Relaxed structures: Fm-3m TiN(100) on I4/mmm Rb2HgO2(001)

2 cells of TiN(100) on 1 of Rb2HgO2(001), with [010] along [010]; the film is strained by −3.4% and −3.4% in the plane and +1.3% along its normal. The learned potential PET-MAD placed the film on the substrate, for up to three pairs of terminations. DFT then relaxed up to 6 Å on each side of the interface, with the rest of the substrate held and the rest of the film rigid, and the same atoms of each slab alone.

The interface (3 Hg, 12 N, 6 O, 6 Rb and 12 Ti atoms), relaxed in r2SCAN+rVV10:
39
Lattice="4.0872 0 0 0 4.0872 0 0 0 48" pbc="T T F"
Rb 2.05 2.052 7.093
O 0.009 0.011 7.594
Hg 0.004 0.006 9.563
O 0 0 11.532
Rb 2.044 2.044 11.934
Rb 0 0 14.293
O 2.044 2.044 14.695
Hg 2.044 2.044 16.679
O 2.044 2.044 18.663
Rb 0 0 19.066
Rb 2.044 2.044 21.424
O 0 0 21.811
Hg 4.077 4.077 23.885
Rb 2.004 2.009 26.618
O 4.031 4.035 27.825
Ti 4.03 4.034 29.522
N 4.03 1.991 30.082
N 1.986 4.034 30.082
Ti 1.986 1.99 30.232
N 1.986 1.99 32.231
Ti 4.029 1.991 32.238
Ti 1.986 4.034 32.238
N 4.03 4.034 32.263
Ti 1.986 1.99 34.339
N 4.029 1.99 34.424
N 1.986 4.034 34.425
Ti 4.03 4.034 34.401
N 1.987 1.99 36.551
Ti 4.029 1.991 36.581
Ti 1.986 4.034 36.581
N 4.03 4.033 36.551
Ti 1.983 1.988 38.683
N 4.028 1.988 38.704
N 1.985 4.032 38.704
Ti 4.027 4.032 38.683
Ti 4.029 1.988 40.718
Ti 1.985 4.032 40.718
N 1.986 1.99 40.941
N 4.029 4.034 40.941

The strained slab of Fm-3m TiN(100) alone (12 N and 12 Ti atoms), relaxed in r2SCAN+rVV10:
24
Lattice="4.0872 0 0 0 4.0872 0 0 0 24" pbc="T T F"
N 4.028 1.99 6.572
N 1.984 4.034 6.572
Ti 1.984 1.99 6.754
Ti 4.028 4.034 6.754
N 1.984 1.99 8.739
N 4.028 4.034 8.739
Ti 4.028 1.99 8.843
Ti 1.984 4.034 8.843
Ti 1.984 1.99 10.881
Ti 4.028 4.034 10.881
N 4.028 1.99 10.97
N 1.984 4.034 10.97
N 1.985 1.99 13.056
Ti 4.028 1.991 13.087
Ti 1.984 4.034 13.087
N 4.029 4.033 13.056
Ti 1.982 1.988 15.188
N 4.027 1.988 15.21
N 1.983 4.032 15.21
Ti 4.025 4.032 15.188
Ti 4.027 1.988 17.224
Ti 1.984 4.032 17.224
N 1.984 1.99 17.446
N 4.027 4.034 17.446
